Relaxed structures: amorphous Ta52Ba19Ti17W12 oxide

A learned potential made each cell by melting and quenching, and DFT then relaxed it at 0 K.

A cell of the glass, with its volume free (Ba6O68Ta16Ti5W4), relaxed in r2SCAN+rVV10:
99
Lattice="11.4283 0 0 0 11.4283 0 0 0 11.4283" pbc="T T T"
Ta 6.209 9.407 0.125
O 8.089 9.526 0.058
O 5.849 4.681 0.195
O 8.94 0.728 0.337
O 6.306 7.432 0.294
Ba 3.273 0.252 0.727
O 4.033 8.984 0.652
O 4.856 2.332 0.753
O 10.068 3.553 0.775
O 5.89 11.118 0.841
Ti 9.463 10.413 0.995
Ta 3.117 7.499 1.259
O 1.091 2.019 1.425
Ta 8.656 2.435 1.424
O 1.148 7.657 1.467
O 4.476 6.338 1.773
O 11.205 11.102 1.946
O 9.907 8.741 1.981
O 7.565 6.34 2.307
Ti 6.136 7.32 2.266
O 6.336 9.153 2.295
O 7.107 1.556 2.421
O 8.069 3.919 2.513
Ta 11.133 7.588 2.641
O 8.463 10.748 2.595
W 0.332 1.171 2.739
O 10.002 1.938 2.831
Ba 5.409 4.016 2.846
O 10.344 5.912 2.783
Ta 6.61 11.199 2.797
O 4.589 0.318 3.015
O 2.986 7.87 3.197
O 1.957 0.589 3.514
Ta 8.663 5.315 3.652
O 3.097 3.069 3.866
O 5.599 7.058 4.073
O 0.512 2.904 4.211
Ta 3.636 1.259 4.29
O 0.089 8.1 4.39
O 10.953 0.608 4.708
O 7.055 5.1 4.693
O 8.529 7.207 4.653
O 6.609 10.995 4.706
O 9.568 4.003 4.766
O 5.386 2.043 4.854
O 3.179 5.592 4.937
Ta 3.763 7.62 4.885
O 4.538 9.324 4.894
Ta 1.868 4.165 4.993
W 10.268 2.284 5.144
Ba 9.347 9.889 5.082
O 8.52 1.565 5.333
O 0.464 5.475 5.38
Ta 6.942 6.842 5.662
O 3.57 0.309 5.891
O 2.268 8.123 5.973
Ti 5.046 10.62 6.105
Ta 6.794 1.819 6.167
Ta 0.604 7.191 6.196
O 5.039 7.021 6.488
O 2.235 3.429 6.594
O 6.296 3.535 6.729
O 10.784 2.48 6.78
O 10.579 8.003 6.909
O 7.021 8.498 6.873
O 6.068 0.454 7.139
O 7.596 5.83 7.067
O 4.525 9.694 7.524
Ba 4.21 4.8 7.653
O 8.005 2.221 7.933
Ti 7.722 4.186 7.94
O 1.448 6.465 7.854
Ta 5.505 8.211 8.202
O 11.42 10.628 8.206
O 9.347 4.551 8.564
Ba 1.051 2.344 8.815
O 3.934 7.271 8.799
Ba 9.094 8.37 9.08
O 8.595 11.09 9.078
O 6.675 7.006 9.219
O 6.567 4.396 9.329
Ta 2.053 7.412 9.408
O 2.381 9.314 9.512
Ta 8.315 1.309 9.678
O 4.127 3.161 9.701
O 0.286 8.13 9.721
O 5.848 9.427 9.722
W 0.634 10.136 9.739
O 9.992 2.325 9.786
O 6.328 1.465 9.931
O 0.287 4.584 10.074
O 1.441 0.211 10.33
Ta 9.997 4.22 10.395
W 5.592 3.001 10.713
Ti 6.944 5.908 10.694
O 8.731 5.785 10.834
O 10.659 10.096 10.934
O 2.568 6.604 11.028
O 7.738 2.944 11.211

A cell of the glass, with its volume free (Ba6O68Ta16Ti5W4), relaxed in r2SCAN+rVV10:
99
Lattice="11.4199 0 0 0 11.4199 0 0 0 11.4199" pbc="T T T"
O 10.089 8.607 0.342
Ta 5.529 8.533 0.647
Ta 5.903 2.539 0.706
O 2.01 3.045 0.736
Ta 2.386 9.307 0.652
O 6.803 9.974 0.779
Ba 10.196 2.597 0.897
O 8.843 0.281 1.02
O 3.673 7.993 1.158
Ti 2.561 1.447 1.502
Ba 2.385 5.665 1.491
O 1.074 8.279 1.503
O 0.079 4.655 1.828
O 6.25 7.365 1.785
O 2.398 10.797 1.865
O 4.221 1.863 2.005
Ta 10.511 8.755 2.191
O 11.179 10.619 2.177
Ta 7.743 10.925 2.203
O 6.742 1.271 2.309
O 5.956 3.609 2.326
O 8.88 4.499 2.695
O 8.771 9.31 2.66
O 1.209 1.345 2.857
O 10.305 7.015 3.056
O 5.715 10.388 3.197
Ta 10.483 5.108 3.279
Ta 1.153 10.612 3.493
Ta 5.479 2.157 3.637
O 3.875 5.669 3.747
Ba 6.663 5.684 3.653
O 0.323 9.023 3.939
O 8.689 0.063 3.995
O 10.83 3.114 4.114
O 2.954 9.821 4.228
O 4.058 0.898 4.275
O 1.077 5.446 4.321
W 4.573 10.535 4.585
Ta 0.929 2.14 4.679
O 2.463 3.151 4.665
O 5.426 3.534 4.832
O 6.502 1.126 5.003
O 0.826 0.217 5.069
Ta 2.775 5.132 5.079
O 9.868 5.184 5.34
O 5.527 9.116 5.469
Ta 8.203 0.602 5.669
O 8.568 2.499 5.799
Ba 0.002 7.349 5.86
Ti 10.024 3.539 6.014
O 10.114 9.703 6.114
O 2.663 6.651 6.307
O 0.21 2.479 6.43
O 4.657 11.153 6.395
O 3.419 4.318 6.823
O 7.28 10.769 6.797
Ba 5.174 2.359 7.099
O 9.572 0.55 7.279
W 5.71 9.703 7.314
O 0.884 9.273 7.503
W 10.696 10.473 7.581
O 4.098 8.917 7.714
O 6.763 8.26 7.843
O 10.149 3.751 7.901
O 1.062 5.408 7.987
O 0.523 0.344 8.09
Ta 3.108 5.792 8.076
O 7.773 5.292 8.25
O 5.026 6.12 8.216
O 10.132 6.87 8.176
Ti 11.133 2 8.52
O 7.334 2.603 8.712
Ta 2.366 9.195 8.656
O 5.625 10.776 8.85
Ta 10.89 5.385 8.914
O 3.025 10.91 8.865
O 9.976 9.64 9.029
Ta 6.631 6.707 9.071
O 2.653 7.366 9.127
O 3.882 1.885 9.193
O 1.016 2.876 9.489
W 7.861 4.024 9.653
O 2.979 4.696 9.679
O 10.074 1.593 9.816
Ba 7.987 0.055 9.952
O 8.29 7.415 10.011
Ti 4.266 0.141 10.09
Ti 9.972 7.897 10.078
O 9.555 4.402 10.245
Ta 2.774 2.917 10.312
O 6.59 5.153 10.387
O 5.677 7.73 10.404
O 1.507 9.378 10.399
O 11.173 6.47 10.455
O 5.686 0.927 11.091
O 2.779 0.925 11.172
O 4.122 10.007 11.22
O 7.585 2.978 11.316
O 4.526 3.428 11.289

A cell of the glass, with its volume free (Ba6O67Ta16Ti6W3), relaxed in r2SCAN+rVV10:
98
Lattice="11.2462 0 0 0 11.2462 0 0 0 11.2462" pbc="T T T"
Ta 7.841 0.555 0.142
O 9.858 6.115 0.425
O 5.025 2.913 0.46
Ti 6.072 6.771 0.462
O 0.212 9.669 0.698
W 6.968 3.37 0.805
O 4.447 5.825 0.891
O 5.659 8.525 0.93
O 9.449 0.035 1.135
O 2.479 1.431 1.098
O 8.444 4.143 1.378
Ti 3.464 2.698 1.576
O 7.322 1.599 1.698
O 7.219 6.373 1.672
O 1.405 6.018 1.801
O 0.143 3.186 1.959
Ti 9.116 6.228 1.966
O 3.341 8.046 2.17
Ta 3.185 6.133 2.396
O 6.144 3.737 2.587
O 2.841 4.186 2.608
O 9.257 7.972 2.595
O 4.778 10.659 2.674
Ta 5.017 8.911 2.808
Ti 0.804 4.427 2.921
Ba 0.589 8.248 2.974
O 10.459 5.449 3.269
Ba 10.03 1.407 3.413
O 6.807 8.642 3.429
O 3.769 2.063 3.522
O 5.012 6.168 3.573
Ba 6.183 0.989 4.092
Ta 6.374 4.85 4.084
O 7.997 5.667 4.063
O 1.16 0.96 4.248
Ti 8.417 8.683 4.244
O 2.616 6.44 4.255
O 10.783 10.171 4.44
O 1.113 3.49 4.477
O 2.144 9.644 4.595
O 4.492 8.471 4.67
O 8.266 10.508 4.71
Ta 2.52 2.301 4.877
O 9.718 7.416 5.033
O 9.414 3.414 5.079
Ta 9.793 5.564 5.216
O 6.696 3.353 5.265
Ta 4.144 6.831 5.447
W 0.964 10.674 5.371
O 5.32 5.25 5.812
O 0.304 5.598 5.901
O 2.723 0.707 6.128
O 3.36 3.523 6.073
O 7.742 8.525 6.079
O 5.835 10.576 6.274
O 8.05 1.152 6.502
O 5.131 1.72 6.551
Ta 7.716 10.284 6.643
O 0.081 0.774 6.693
Ta 8.387 3.031 6.662
O 8.806 5.109 6.78
O 2.739 6.613 6.847
Ta 5.157 3.511 6.945
O 0.729 9.498 6.87
O 4.967 7.463 7.15
Ta 4.222 11.211 7.147
O 3.356 9.548 7.499
Ta 0.926 6.345 7.566
O 9.48 10.254 7.617
O 6.914 3.651 7.782
O 10.488 7.277 7.762
O 9.639 2.696 8.116
Ti 10.785 9.055 8.144
Ta 10.584 1.029 8.377
Ta 3.606 7.839 8.418
O 6.943 9.897 8.532
O 4.442 3.672 8.709
O 0.796 4.968 8.668
O 4.266 0.5 8.843
O 1.67 7.793 8.786
Ba 8.616 6.017 9.178
O 0.697 1.692 9.347
O 0.093 10.464 9.419
O 3.999 6.211 9.563
O 4.446 8.939 9.8
O 9.294 0.454 9.946
O 9.89 8.49 9.947
O 6.814 7.491 10.149
Ta 6.295 9.375 10.179
Ta 4.317 4.536 10.399
Ba 2.55 10.926 10.536
O 7.641 2.381 10.625
Ba 0.165 3.799 10.763
O 6.386 4.799 10.847
W 10.1 10.033 10.875
O 6.086 11.129 11.03
O 8.114 9.769 11.127
O 2.772 3.896 11.169

A cell of the glass, with its volume free (Ba6O68Ta16Ti5W4), relaxed in r2SCAN+rVV10:
99
Lattice="11.3747 0 0 0 11.3747 0 0 0 11.3747" pbc="T T T"
Ta 5.882 3.513 0.196
O 5.925 10.286 0.154
Ba 9.681 9.26 0.345
O 4.406 5.127 0.641
O 8.714 0.416 0.663
O 2.032 3.205 0.838
O 10.335 3.977 0.845
W 4.979 9.024 0.899
O 3.359 9.974 0.853
O 7.392 4.332 0.962
Ta 9.069 5.709 1.019
O 1.044 9.317 1.302
O 10.443 6.829 1.375
Ta 0.289 2.737 1.562
O 3.687 7.564 1.638
O 5.257 2.631 1.859
O 0.981 0.956 2.156
O 7.844 6.992 2.206
Ta 3.859 5.866 2.318
O 5.786 8.879 2.512
Ta 2.03 10.516 2.494
Ba 7.816 2.115 2.707
O 10.297 2.106 2.84
O 9.194 4.883 2.904
O 3.47 0.47 2.95
O 9.433 9.368 3.009
O 0.895 3.682 3.182
O 5.457 6.151 3.232
O 3.743 4.065 3.339
O 2.183 5.949 3.289
Ta 4.257 2.109 3.426
Ta 6.82 7.437 3.64
Ba 0.329 7.762 3.585
O 2.761 9.313 3.626
O 0.51 10.489 3.733
Ti 11.192 0.815 3.852
O 5.651 1.511 4.377
O 9.434 0.285 4.505
Ta 2.09 4.32 4.472
Ti 9.11 5.136 4.623
O 7.274 9.18 4.563
W 9.013 9.836 4.671
O 7.552 3.879 4.86
O 8.016 6.56 4.88
O 2.909 2.551 4.964
O 10.862 5.729 5.187
Ba 4.567 10.251 5.228
O 0.457 1.424 5.391
O 5.418 7.532 5.361
O 10.127 8.832 5.549
O 3.123 5.593 5.691
O 1.07 3.858 6.117
O 5.529 4.984 6.43
O 9.237 4.318 6.487
W 4.224 6.8 6.483
O 8.277 10.592 6.529
W 7.127 4.248 6.639
O 3.153 8.155 6.58
O 3.236 0.596 6.796
Ta 1.923 1.844 6.772
Ta 11.082 5.037 7.02
Ba 9.526 1.54 7.097
O 6.916 2.685 7.361
O 5.679 9.712 7.567
O 1.259 6.019 7.787
O 0.627 0.907 7.932
Ta 7.405 9.901 8.011
O 7.537 5.478 8.07
O 10.141 6.404 8.105
O 2.421 2.866 8.278
O 10.885 3.657 8.341
O 4.768 6.746 8.295
O 8.219 8.35 8.736
Ta 8.614 6.511 9.189
O 7.262 11.276 9.238
Ba 4.55 0.37 9.285
O 9.849 0.307 9.473
O 3.159 4.99 9.637
Ta 1.457 6.129 9.632
Ti 0.301 0.542 9.705
O 3.04 9.713 9.664
O 8.87 2.671 9.794
O 5.99 4.868 10.085
Ta 4.641 6.141 10.112
O 2.116 1.178 10.215
Ti 10.341 3.549 10.191
O 0.495 7.651 10.234
Ta 2.446 3.033 10.303
O 0.848 4.518 10.336
O 0.493 10.235 10.321
O 9.532 5.242 10.382
Ti 8.296 0.993 10.47
O 4.256 2.788 10.546
O 2.86 7.208 10.524
Ta 1.887 9.017 10.843
O 6.688 1.962 10.969
O 11.278 2.042 10.991
O 8.236 7.042 11.043
O 5.401 7.706 11.042

A cell of the glass, with its volume free (Ba6O68Ta16Ti5W4), relaxed in r2SCAN+rVV10:
99
Lattice="11.3875 0 0 0 11.3875 0 0 0 11.3875" pbc="T T T"
O 2.484 7.166 0.002
O 7.038 2.503 0.411
Ba 11.276 1.002 0.646
O 0.35 5.779 0.724
O 8.628 11.274 0.683
O 3.845 1.458 1.123
Ba 8.983 7.125 1.229
O 0.03 8.537 1.168
Ba 4.66 10.261 1.151
O 9.329 2.349 1.737
O 7.575 4.83 1.763
O 2.449 4.008 1.942
W 7.728 2.835 2.174
Ta 3.898 2.818 2.292
Ta 0.944 5.105 2.424
O 5.661 3.426 2.629
O 7.371 9.4 2.552
Ti 8.338 10.978 2.56
O 11.119 3.674 2.698
O 7.224 1.138 2.868
O 10.053 10.922 3.009
O 0.895 1.503 3.064
O 4.924 5.873 3.062
O 2.172 6.49 3.065
O 4.227 8.571 3.121
O 10.838 6.26 3.307
O 3.299 10.789 3.335
Ta 6.679 5.297 3.462
O 7.439 7.05 3.572
O 3.54 2.008 3.905
O 7.865 3.609 3.882
Ta 3.69 6.985 4.019
Ta 2.106 0.588 4.214
Ta -0.001 2.793 4.434
O 0.751 10.533 4.426
O 1.082 4.584 4.528
Ta 7.029 8.83 4.489
O 5.831 10.492 4.645
O 8.269 10.539 4.635
O 10.041 1.487 4.735
Ta 4.098 9.811 4.926
Ti 11.035 5.717 4.99
O 2.556 8.447 5.035
O 5.376 8.098 5.127
Ta 10.133 10.964 5.086
O 10.312 8.975 5.229
O 6.448 5.159 5.321
O 1.345 1.967 5.505
Ba 6.657 1.592 5.635
O 10.33 3.956 5.677
O 3.882 5.928 5.665
O 9.259 6.043 5.726
Ti 0.886 8.959 5.726
O 3.125 11.297 5.775
O 0.167 7.125 6.05
O 7.929 8.355 6.105
O 4.79 3.29 6.53
Ti 9.659 7.755 6.569
O 0.178 10.619 6.651
Ta 5.184 5.051 6.777
O 9.276 0.123 6.872
O 4.248 9.471 6.99
Ta 8.937 4.657 7.149
O 8.699 2.654 7.276
O 1.57 8.711 7.452
Ba 2.754 1.985 7.678
O 7.124 4.534 7.71
O 5.183 0.794 7.892
O 5.774 6.727 7.855
O 11.215 1.892 8.009
O 8.722 6.632 7.984
O 10.267 8.735 8.017
W 9.581 1.359 8.268
O 6.843 9.493 8.333
Ta 3.175 9.338 8.448
O 10.228 4.575 8.486
O 4.008 4.909 8.493
Ta 7.189 7.65 8.525
Ta 0.194 10.047 8.506
O 2.042 10.93 8.619
O 7.756 0.482 9.02
Ta 5.968 11.029 9.043
O 3.507 7.522 9.099
O 10.487 11.211 9.426
O 1.544 5.277 9.695
O 4.41 10.023 9.778
W 3.224 5.867 9.861
O 9.218 2.064 10.028
O 1.107 9.077 10.031
O 10.807 6.969 10.203
O 7.17 7.31 10.314
Ba 6.754 4.642 10.407
Ta 10.883 4.782 10.353
O 6.143 0.233 10.864
Ti 7.861 1.038 10.897
O 0.215 3.219 10.892
O 9.24 4.93 11.107
O 4.254 5.212 11.135
W 0.746 7.677 11.213

A cell of the glass, with its volume free (Ba5O67Ta16Ti5W4), relaxed in r2SCAN+rVV10:
97
Lattice="11.2713 0 0 0 11.2713 0 0 0 11.2713" pbc="T T T"
O 4.196 7.853 0.051
O 2.329 10.004 0.184
O 0.287 5.372 0.429
O 3.057 5.498 0.355
O 6.87 7.879 0.37
Ba 9.664 2.959 0.585
O 4.311 0.446 0.744
Ta 1.821 4.112 0.817
O 8.972 9.902 0.877
W 1.132 8.911 1.015
O 3.366 3.002 1.086
O 6.162 2.128 1.177
O 9.325 6.918 1.23
Ti 3.764 6.753 1.447
O 1.861 7.442 1.739
Ta 7.538 6.765 1.83
Ti 4.501 1.878 1.984
O 7.863 4.869 2.021
O 5.54 6.134 2.095
O 0.213 9.639 2.296
O 0.049 1.367 2.461
O 1.142 3.86 2.58
O 3.998 8.387 2.622
O 8.436 2.394 2.952
O 3.341 5.674 3.117
O 5.013 3.473 3.206
Ba 9.251 11.014 3.208
O 2.835 1.767 3.289
O 5.076 0.792 3.527
O 7.689 7.649 3.452
Ta 0.955 2.257 3.735
W 8.347 3.986 3.718
O 9.963 4.662 3.666
W 4.988 5.13 3.761
Ba 0.728 6.336 3.937
O 6.826 5.107 4.297
W 4.27 8.785 4.321
O 5.951 9.397 4.314
O 3.167 10.225 4.504
O 5.263 7.03 4.622
Ta 3.73 0.788 4.787
O 10.679 1.998 4.955
O 1.702 0.93 5.211
O 2.988 7.574 5.248
O 10.621 10.203 5.188
O 1.663 3.749 5.262
Ta 7.08 7.718 5.433
O 8.364 3.437 5.501
O 4.327 4.962 5.574
O 4.169 2.407 5.826
O 8.632 6.989 5.959
Ta 0.141 0.222 6.228
Ti 2.959 3.768 6.412
O 0.449 6.983 6.365
O 4.656 0.125 6.526
Ti 9.851 2.837 6.506
O 4.697 8.799 6.47
O 7.318 9.32 6.537
Ta 4.155 6.787 6.591
O 6.12 6.668 6.822
O 10.521 4.538 6.851
O 9.546 0.693 6.964
O 2.616 5.53 7.176
O 0.338 2.096 7.336
Ba 10.038 8.701 7.54
Ta 0.606 5.639 7.596
Ta 5.819 9.978 7.606
O 0.708 10.508 7.607
Ta 4.915 1.781 7.74
O 5.904 3.234 7.703
O 6.553 0.444 8.028
O 3.014 2.554 7.993
O 8.804 2.794 8.026
Ba 7.775 5.117 8.072
O 4.075 7.202 8.476
Ta 8.971 1.017 8.813
O 1.156 4.148 8.82
Ta 1.146 2.293 9.032
O 11.126 6.589 9.001
O 6.508 8.742 9.009
O 4.339 10.078 9.034
O 8.783 10.438 9.296
O 2.159 0.737 9.63
O 10.598 1.453 9.618
O 4.768 1.39 9.704
Ta 5.339 7.429 9.88
O 6.064 5.818 9.962
O 8.963 7.8 9.953
O 7.851 1.71 10.275
O 9.168 4.996 10.345
Ta 3.544 11.098 10.387
Ta 10.184 6.432 10.785
Ta 8.027 9.332 10.751
Ti 6.242 1.14 10.953
O 1.035 2.818 10.98
O 6.548 10.647 11.007
O 0.053 8.291 11.05
